Relaxed structures from a DFT study of the Al vacancy at the threading mixed (a+c) dislocation in AlN (P63mc)

They can include metastable forms and reference structures, such as a clean host or a free molecule. Learned potentials proposed many of the starting structures, and made any amorphous part.

The defect in the dipole's cell (Al335N336, charge -1), relaxed in r2SCAN:
671
Lattice="18.421 -18.8895 1.8583 18.7425 18.8895 -2.6399 0 0 9.9566" pbc="T T T"
N 21.321 8.98 -1.509
N 16.703 11.745 -1.471
N 22.893 11.654 -1.541
Al 27.56 7.173 -1.388
N 19.828 11.697 -1.424
N 15.284 14.511 -1.372
Al 25.957 9.834 -1.257
N 18.454 14.42 -1.258
N 21.546 14.376 -1.287
Al 13.499 9.949 -1.141
Al 26.156 4.585 -0.978
Al 15.118 7.206 -0.989
Al 24.468 7.203 -1.04
Al 22.885 9.869 -0.986
Al 24.463 12.514 -1.018
N 20.376 17.098 -0.994
N 17.294 17.155 -0.991
Al 18.272 7.214 -0.869
Al 21.387 7.199 -0.885
Al 16.656 9.924 -0.935
Al 19.791 9.895 -0.882
Al 15.132 12.666 -0.936
Al 16.852 4.515 -0.782
Al 23.089 4.515 -0.801
Al 18.294 12.604 -0.798
Al 21.403 12.57 -0.823
Al 34.467 1.011 -0.692
Al 27.947 2.023 -0.672
Al 19.987 4.516 -0.744
Al 31.392 1.273 -0.62
Al 18.701 1.818 -0.558
Al 21.798 1.819 -0.566
Al 24.892 1.855 -0.611
N 31.682 4.751 -0.596
Al 16.934 15.34 -0.62
Al 20.053 15.286 -0.59
Al 29.59 -0.511 -0.492
Al 23.608 -0.875 -0.346
Al 26.686 -0.793 -0.346
Al 18.884 18.013 -0.303
Al 33.191 3.766 -0.239
Al 25.474 -3.555 -0.081
Al 9.437 0.454 -0.073
N 30.39 -4.276 0.004
Al 6.541 0.78 0.043
Al 3.478 0.871 0.04
N 7.08 4.415 -0.026
Al 27.196 -6.231 0.206
Al 13.179 -3.684 0.229
Al 28.671 -3.412 0.165
N 8.829 7.1 0.305
Al 5.407 3.54 0.369
N 10.369 4.272 0.483
N 27.461 7.215 0.493
N 10.405 9.915 0.471
Al 30.357 -6.117 0.562
N 8.712 -4.676 0.627
Al 8.607 3.434 0.593
N 25.906 9.871 0.627
Al 11.766 -6.38 0.696
Al 7.183 6.208 0.694
N 11.966 7.115 0.663
N 7.176 -7.292 0.798
N 29.176 4.513 0.785
N 24.434 7.21 0.85
N 13.522 9.944 0.777
N 32.639 -1.573 0.912
N 26.056 4.572 0.895
Al 29.045 6.395 0.942
N 15.133 7.191 0.925
N 22.857 9.886 0.907
N 24.413 12.556 0.869
Al 10.266 -9.036 0.975
Al 10.268 -3.89 0.99
N 13.687 4.411 0.975
Al 10.359 6.126 1.047
N 18.28 7.206 1.035
N 21.38 7.198 1.011
Al 27.48 8.986 1.046
N 16.667 9.923 0.972
N 19.784 9.903 1.018
N 15.152 12.671 0.973
Al 32.208 -3.384 1.094
N 16.869 4.494 1.126
N 23.071 4.502 1.095
N 18.284 12.619 1.105
N 21.372 12.595 1.074
Al 8.745 -6.426 1.201
N 5.815 -4.582 1.164
N 34.51 1.032 1.208
N 27.986 1.939 1.199
N 19.995 4.503 1.157
Al 11.937 8.975 1.206
N 29.59 -0.768 1.311
N 31.446 1.336 1.279
N 12.507 1.611 1.335
N 15.618 1.762 1.326
N 18.721 1.799 1.345
N 21.818 1.799 1.336
N 24.92 1.825 1.295
N 20.008 15.317 1.312
N 16.901 15.356 1.286
Al 13.56 6.26 1.428
Al 26.003 6.346 1.37
Al 24.416 8.984 1.396
Al 13.514 11.788 1.369
N 7.789 -1.972 1.493
Al 27.573 3.705 1.459
Al 15.078 9.024 1.47
Al 22.909 11.652 1.547
N 4.715 -1.838 1.594
N 11.324 -1.325 1.633
N 14.36 -0.993 1.638
N 17.449 -0.919 1.579
N 20.537 -0.91 1.554
N 23.622 -0.901 1.553
N 26.688 -0.849 1.554
Al 34.245 -0.795 1.576
Al 12.17 3.439 1.55
N 33.268 3.804 1.632
Al 16.724 6.315 1.612
Al 22.946 6.303 1.58
Al 18.225 9.013 1.594
Al 21.339 8.988 1.572
Al 16.688 11.729 1.597
N 18.841 18.05 1.597
N 22.296 -14.389 1.687
N 19.158 -14.342 1.68
Al 7.376 -3.753 1.722
Al 15.335 3.583 1.73
Al 24.643 3.635 1.714
Al 19.853 6.31 1.658
Al 19.825 11.688 1.654
Al 15.248 14.463 1.684
N 16.056 -14.278 1.791
N 20.906 -11.69 1.843
N 19.248 -3.616 1.76
N 22.35 -3.619 1.752
N 25.484 -3.596 1.829
Al 31.261 -0.489 1.774
N 9.411 0.484 1.79
Al 18.47 3.613 1.797
Al 21.574 3.609 1.788
Al 18.429 14.395 1.814
Al 21.531 14.356 1.795
Al 18.817 -17.97 1.907
N 17.796 -11.65 1.911
N 24.064 -11.737 1.921
N 19.413 -8.996 1.933
N 22.538 -9.021 1.927
N 17.836 -6.311 1.947
N 20.935 -6.319 1.875
N 24.064 -6.322 1.928
N 16.177 -3.633 1.861
N 6.551 0.816 1.933
N 3.502 0.897 1.939
Al 26.555 0.98 1.949
Al 29.757 1.955 1.943
Al 33.054 1.996 1.941
Al 4.382 -3.648 1.973
Al 14.136 0.835 2.017
Al 17.213 0.898 2.005
Al 20.307 0.905 2.001
Al 23.414 0.918 1.979
N 30.025 3.929 1.986
N 14.707 -11.605 2.142
N 16.32 -8.983 2.087
N 25.688 -9.03 2.062
N 27.213 -6.271 2.117
N 13.153 -3.754 2.095
N 28.666 -3.52 2.076
Al 17.261 17.119 2.081
Al 20.345 17.072 2.081
Al 20.689 -15.293 2.176
Al 17.579 -15.249 2.225
N 14.773 -6.337 2.165
Al 19.03 -1.804 2.221
Al 22.12 -1.799 2.208
Al 25.217 -1.763 2.23
Al 28.325 -1.654 2.244
Al 11.171 0.523 2.179
Al 15.956 -1.824 2.286
Al 9.488 -1.497 2.331
Al 6.334 -1.02 2.269
Al 3.227 -0.925 2.317
N 5.431 3.575 2.277
Al 19.334 -12.585 2.402
Al 22.45 -12.618 2.402
N 13.249 -8.96 2.408
Al 17.743 -4.51 2.449
Al 20.821 -4.508 2.384
Al 23.944 -4.496 2.42
Al 12.904 -1.965 2.393
Al 31.738 4.596 2.431
Al 16.254 -12.543 2.54
Al 20.967 -9.906 2.49
Al 19.399 -7.204 2.51
Al 22.504 -7.212 2.495
N 30.405 -6.142 2.483
N 8.616 3.435 2.482
N 11.672 -11.563 2.619
Al 17.876 -9.888 2.573
Al 24.095 -9.931 2.551
Al 25.646 -7.197 2.614
N 11.708 -6.334 2.575
Al 14.72 -4.551 2.643
Al 27.114 -4.426 2.584
Al 8.183 1.592 2.642
Al 5.098 1.743 2.638
Al 2.013 1.803 2.626
N 7.212 6.227 2.604
Al 16.335 -7.211 2.666
Al 14.811 -9.868 2.818
Al 27.242 -9.945 2.757
N 10.14 -3.653 2.759
N 28.928 6.443 2.798
Al 13.215 -12.515 2.894
N 10.194 -8.983 2.853
Al 28.799 -7.118 2.877
N 27.414 8.995 2.935
Al 13.29 -7.205 2.986
N 32.154 -3.431 2.974
Al 7.083 4.376 3.036
N 10.416 6.127 2.97
N 8.684 -6.357 3.079
Al 11.701 -4.548 3.094
Al 30.405 -4.293 3.069
N 11.971 8.962 3.124
Al 11.779 -9.845 3.238
N 27.469 3.68 3.307
N 13.587 6.244 3.34
N 25.94 6.32 3.265
N 24.372 8.971 3.287
N 13.542 11.79 3.288
Al 10.258 -7.244 3.446
N 12.148 3.452 3.442
Al 28.97 4.718 3.432
Al 8.8 7.09 3.365
N 15.095 9.019 3.381
N 22.89 11.658 3.438
N 34.206 -0.766 3.472
N 16.718 6.3 3.518
N 22.898 6.282 3.476
N 18.223 9.011 3.498
N 21.316 8.982 3.469
Al 10.378 9.917 3.532
N 16.705 11.741 3.506
N 7.277 -3.663 3.589
N 31.256 -0.513 3.647
N 15.311 3.563 3.637
N 24.567 3.603 3.611
Al 10.426 4.303 3.573
N 19.826 6.293 3.559
Al 27.483 7.272 3.634
N 19.827 11.698 3.554
N 15.293 14.499 3.601
Al 8.83 -4.622 3.745
N 18.433 3.588 3.701
N 21.521 3.58 3.688
Al 11.949 7.13 3.723
Al 25.937 9.863 3.726
N 18.455 14.42 3.72
N 21.546 14.378 3.691
N 18.847 -17.946 3.809
N 33.063 2.035 3.819
Al 13.498 9.947 3.838
Al 7.221 -7.266 3.892
N 4.318 -3.603 3.865
N 14.11 0.802 3.913
N 17.178 0.866 3.905
N 20.263 0.873 3.902
N 23.363 0.882 3.88
N 26.501 0.97 3.854
N 29.691 1.642 3.871
Al 24.441 7.213 3.939
Al 32.6 -1.651 3.96
Al 13.664 4.455 4.036
Al 15.117 7.206 3.99
Al 16.656 9.923 4.043
Al 22.876 9.875 3.994
Al 24.456 12.524 3.962
Al 15.135 12.659 4.042
N 20.374 17.098 3.984
N 17.289 17.151 3.985
N 20.714 -15.265 4.08
N 17.608 -15.218 4.122
N 18.99 -1.835 4.121
N 22.082 -1.83 4.11
N 25.183 -1.793 4.133
N 28.28 -1.647 4.132
N 11.156 0.556 4.054
Al 26.075 4.59 4.051
Al 18.268 7.214 4.109
Al 21.377 7.202 4.094
Al 19.788 9.897 4.096
N 15.915 -1.86 4.183
N 9.428 -1.382 4.235
N 6.277 -0.965 4.173
N 3.176 -0.881 4.218
Al 16.848 4.515 4.196
Al 19.975 4.517 4.236
Al 23.05 4.522 4.188
Al 18.294 12.603 4.18
Al 21.4 12.572 4.156
N 19.342 -12.56 4.299
N 22.466 -12.593 4.305
Al 5.827 -4.6 4.26
N 17.703 -4.535 4.344
N 20.793 -4.528 4.285
N 23.929 -4.514 4.329
N 12.884 -2.018 4.273
Al 34.504 0.979 4.291
Al 31.502 1.209 4.329
Al 27.922 2.116 4.312
N 16.254 -12.508 4.428
N 20.966 -9.894 4.39
N 19.378 -7.209 4.407
N 22.498 -7.217 4.4
Al 12.507 1.676 4.405
Al 15.602 1.793 4.4
Al 18.7 1.818 4.42
Al 21.798 1.817 4.41
Al 24.889 1.853 4.358
N 31.718 4.58 4.372
Al 16.936 15.336 4.36
Al 20.052 15.286 4.389
Al 17.36 -17.035 4.518
N 17.862 -9.874 4.466
N 24.108 -9.923 4.46
N 25.658 -7.204 4.528
N 14.66 -4.582 4.528
N 27.119 -4.437 4.499
Al 29.58 -0.413 4.494
N 8.136 1.655 4.534
N 1.979 1.844 4.525
N 5.062 1.79 4.538
N 16.296 -7.218 4.556
Al 7.735 -2.042 4.592
Al 20.52 -0.891 4.631
Al 23.608 -0.877 4.633
Al 26.68 -0.788 4.634
N 27.269 -9.955 4.674
N 14.778 -9.864 4.706
Al 4.683 -1.869 4.67
Al 11.292 -1.21 4.728
Al 14.346 -0.952 4.714
Al 17.435 -0.895 4.656
Al 33.33 3.71 4.682
Al 18.882 18.013 4.675
Al 19.195 -14.373 4.756
Al 22.316 -14.416 4.759
N 13.176 -12.484 4.783
N 28.829 -7.136 4.797
Al 19.237 -3.599 4.839
Al 22.335 -3.599 4.826
Al 16.121 -14.309 4.861
Al 20.919 -11.702 4.919
N 13.236 -7.224 4.87
Al 16.178 -3.608 4.946
Al 25.466 -3.555 4.903
Al 9.437 0.454 4.904
Al 17.827 -11.669 4.993
Al 24.059 -11.747 4.988
Al 19.424 -8.996 5.013
Al 22.534 -9.017 5.001
Al 17.844 -6.302 5.03
Al 20.93 -6.307 4.952
Al 24.05 -6.302 5
N 11.617 -4.625 4.963
N 30.386 -4.29 4.967
Al 6.542 0.779 5.021
Al 3.483 0.869 5.018
N 7.083 4.416 4.953
N 11.729 -9.848 5.117
Al 25.67 -9.023 5.13
Al 28.664 -3.442 5.115
Al 14.765 -11.652 5.232
Al 16.349 -8.99 5.175
Al 27.193 -6.235 5.188
Al 13.18 -3.68 5.206
N 10.199 -7.267 5.324
Al 14.798 -6.32 5.259
Al 5.411 3.54 5.348
N 28.961 4.682 5.271
N 8.831 7.102 5.284
N 10.406 9.921 5.449
Al 13.304 -8.977 5.505
Al 30.356 -6.12 5.54
Al 30.461 3.724 5.473
N 10.37 4.273 5.462
N 27.466 7.255 5.512
N 8.711 -4.662 5.607
Al 8.609 3.435 5.572
N 11.966 7.117 5.641
N 25.907 9.88 5.612
Al 11.769 -11.586 5.732
Al 11.765 -6.369 5.674
Al 7.185 6.21 5.672
N 7.166 -7.272 5.775
N 24.434 7.207 5.824
N 13.522 9.946 5.755
Al 10.249 -9.009 5.949
N 32.626 -1.604 5.866
N 26.135 4.553 5.939
Al 29.049 6.382 5.909
N 15.133 7.192 5.903
N 22.858 9.886 5.886
N 24.412 12.56 5.85
Al 10.267 -3.876 5.972
N 13.687 4.412 5.953
Al 10.359 6.127 6.026
N 18.281 7.206 6.014
N 21.382 7.197 5.991
Al 27.485 9.01 6.047
N 16.667 9.924 5.951
N 19.785 9.903 5.997
N 15.155 12.671 5.952
N 5.812 -4.574 6.142
Al 32.221 -3.413 6.069
N 16.87 4.494 6.105
N 19.997 4.503 6.138
N 23.08 4.506 6.08
N 18.284 12.62 6.084
N 21.372 12.596 6.053
Al 8.739 -6.411 6.18
N 34.515 1.026 6.193
N 31.512 1.297 6.189
N 27.974 2.03 6.196
Al 11.937 8.977 6.185
N 29.545 -0.471 6.348
N 12.507 1.611 6.313
N 15.617 1.762 6.304
N 18.72 1.799 6.323
N 21.815 1.8 6.311
N 24.902 1.825 6.253
Al 13.515 11.791 6.348
N 20.009 15.319 6.291
N 16.901 15.36 6.267
N 17.332 -16.996 6.414
Al 13.56 6.26 6.407
Al 26.008 6.35 6.35
Al 15.078 9.025 6.448
Al 24.418 8.983 6.375
N 7.787 -1.966 6.472
N 20.536 -0.909 6.533
N 23.62 -0.896 6.532
N 26.675 -0.813 6.519
Al 12.171 3.439 6.529
Al 22.909 11.652 6.527
N 4.714 -1.836 6.572
N 11.322 -1.328 6.611
N 14.359 -0.995 6.617
N 17.448 -0.919 6.558
Al 34.241 -0.799 6.553
Al 27.788 3.837 6.582
N 33.349 3.788 6.562
Al 16.724 6.315 6.591
Al 19.855 6.31 6.637
Al 22.951 6.305 6.565
Al 18.226 9.014 6.573
Al 21.339 8.989 6.551
Al 16.689 11.73 6.577
Al 19.825 11.689 6.633
N 18.845 18.054 6.574
N 22.303 -14.388 6.664
N 16.109 -14.273 6.745
N 19.177 -14.341 6.653
Al 7.373 -3.747 6.703
N 19.248 -3.617 6.739
N 22.352 -3.617 6.731
Al 31.309 -0.516 6.743
Al 15.335 3.583 6.709
Al 24.67 3.633 6.678
Al 15.25 14.465 6.668
N 20.912 -11.688 6.82
N 16.177 -3.635 6.84
N 25.49 -3.58 6.81
N 9.413 0.486 6.767
Al 18.472 3.612 6.776
Al 21.582 3.61 6.768
Al 18.429 14.397 6.793
Al 21.531 14.357 6.774
Al 18.83 -17.977 6.887
N 17.806 -11.651 6.886
N 24.067 -11.735 6.899
N 19.416 -8.995 6.91
N 22.541 -9.018 6.905
N 17.836 -6.314 6.926
N 20.937 -6.318 6.853
N 24.067 -6.316 6.906
N 6.551 0.818 6.912
N 3.503 0.897 6.917
Al 26.53 1.024 6.908
Al 33.046 2.006 6.945
N 25.691 -9.022 7.042
Al 4.38 -3.644 6.952
N 28.685 -3.456 7.007
Al 14.136 0.834 6.995
Al 17.213 0.897 6.983
Al 20.306 0.906 6.978
Al 23.41 0.923 6.959
Al 29.684 1.52 6.966
N 14.721 -11.637 7.117
N 16.321 -8.992 7.065
N 14.775 -6.34 7.144
N 27.221 -6.249 7.098
N 13.154 -3.756 7.074
Al 17.266 17.13 7.062
Al 20.346 17.076 7.06
Al 17.615 -15.254 7.199
Al 20.701 -15.294 7.155
Al 19.03 -1.804 7.199
Al 22.12 -1.798 7.187
Al 25.219 -1.746 7.213
Al 28.308 -1.593 7.189
Al 6.332 -1.017 7.249
Al 11.172 0.524 7.157
Al 15.955 -1.825 7.264
Al 9.484 -1.486 7.309
Al 3.225 -0.923 7.295
N 30.407 3.538 7.267
N 5.434 3.575 7.256
Al 19.344 -12.584 7.379
Al 22.454 -12.616 7.38
N 13.257 -8.97 7.387
Al 17.743 -4.512 7.427
Al 20.823 -4.507 7.363
Al 23.95 -4.489 7.399
Al 12.902 -1.967 7.372
Al 16.279 -12.55 7.523
Al 20.97 -9.904 7.468
Al 24.098 -9.927 7.529
Al 19.4 -7.204 7.488
Al 22.507 -7.209 7.473
N 30.405 -6.129 7.464
N 8.618 3.436 7.461
Al 31.916 4.581 7.546
N 11.705 -11.587 7.594
Al 17.881 -9.889 7.551
Al 16.335 -7.216 7.644
Al 25.652 -7.186 7.592
N 11.714 -6.338 7.553
Al 14.72 -4.554 7.622
Al 27.138 -4.389 7.558
Al 8.184 1.593 7.621
Al 5.098 1.744 7.617
Al 2.014 1.804 7.605
N 7.214 6.228 7.582
Al 27.243 -9.942 7.735
N 10.144 -3.658 7.743
Al 13.239 -12.555 7.846
Al 14.814 -9.886 7.794
N 10.205 -8.99 7.829
N 29.024 6.221 7.806
Al 28.801 -7.11 7.857
N 32.163 -3.438 7.948
N 10.417 6.127 7.949
N 27.446 8.945 7.927
Al 13.294 -7.214 7.965
Al 7.084 4.377 8.015
N 8.688 -6.361 8.058
Al 11.704 -4.554 8.073
Al 30.423 -4.281 8.064
N 11.972 8.962 8.102
Al 11.788 -9.864 8.215
N 25.96 6.311 8.225
N 13.589 6.244 8.318
Al 8.801 7.091 8.344
N 24.381 8.961 8.262
N 13.542 11.793 8.265
Al 10.264 -7.249 8.422
N 34.218 -0.751 8.447
N 12.149 3.452 8.42
N 15.096 9.02 8.359
N 27.745 3.756 8.493
N 16.721 6.3 8.497
N 19.832 6.293 8.538
N 22.915 6.279 8.459
N 18.224 9.011 8.477
Al 10.379 9.918 8.51
N 7.278 -3.664 8.57
N 31.299 -0.518 8.608
N 15.314 3.563 8.616
N 24.626 3.595 8.567
Al 10.426 4.303 8.551
Al 8.831 -4.626 8.722
N 18.44 3.589 8.68
N 21.542 3.582 8.667
Al 11.95 7.13 8.701
N 18.851 -17.948 8.788
N 4.318 -3.601 8.845
N 26.468 0.973 8.814
N 29.567 1.33 8.837
N 32.998 2.069 8.831
Al 29.555 4.431 8.755
Al 7.221 -7.26 8.874
N 14.11 0.801 8.891
N 17.178 0.866 8.883
N 20.264 0.876 8.88
N 23.361 0.89 8.864
Al 32.63 -1.629 8.966
N 11.156 0.556 9.032
Al 13.665 4.455 9.014
N 20.722 -15.265 9.059
N 17.633 -15.221 9.098
N 18.99 -1.834 9.099
N 22.081 -1.829 9.089
N 25.179 -1.79 9.114
N 28.24 -1.681 9.062
Al 5.827 -4.598 9.239
N 15.915 -1.861 9.161
N 9.427 -1.38 9.211
N 6.277 -0.964 9.152
N 3.176 -0.879 9.196
N 19.351 -12.56 9.278
N 22.47 -12.592 9.284
N 17.703 -4.535 9.322
N 20.795 -4.527 9.264
N 23.932 -4.513 9.306
N 12.883 -2.021 9.252
N 16.277 -12.514 9.411
N 17.867 -9.873 9.444
N 20.968 -9.893 9.368
N 24.11 -9.922 9.438
N 19.379 -7.208 9.385
N 22.5 -7.216 9.378
Al 12.507 1.676 9.383
Al 15.602 1.793 9.378
Al 17.36 -17.036 9.496
N 16.297 -7.219 9.534
N 25.661 -7.202 9.505
N 14.659 -4.586 9.507
N 27.135 -4.431 9.476
N 8.136 1.655 9.512
N 1.972 1.845 9.504
N 5.059 1.79 9.517
Al 7.735 -2.041 9.57
Al 4.683 -1.867 9.649
Al 17.434 -0.896 9.634
Al 20.52 -0.89 9.609
Al 19.205 -14.373 9.738
Al 22.319 -14.416 9.738
N 13.226 -12.517 9.708
N 27.271 -9.954 9.652
N 14.787 -9.87 9.679
Al 11.291 -1.21 9.707
Al 14.346 -0.953 9.692
N 13.236 -7.239 9.849
N 28.832 -7.135 9.775
Al 19.238 -3.599 9.817
Al 22.337 -3.598 9.804
Al 16.153 -14.315 9.855
Al 20.923 -11.701 9.898
Al 20.931 -6.306 9.93
N 11.621 -4.636 9.941
Al 16.177 -3.61 9.924
Al 17.838 -11.667 9.975
Al 24.061 -11.747 9.967
Al 19.427 -8.994 9.991
Al 22.535 -9.016 9.979
Al 17.844 -6.302 10.008
Al 24.052 -6.301 9.978
N 11.738 -9.897 10.094
Al 25.671 -9.021 10.107
Al 14.777 -11.656 10.206
Al 16.351 -8.991 10.152
Al 14.796 -6.326 10.237
N 10.205 -7.29 10.301
Al 13.303 -8.997 10.481
Al 11.797 -11.661 10.696
N 17.313 -16.989 11.392
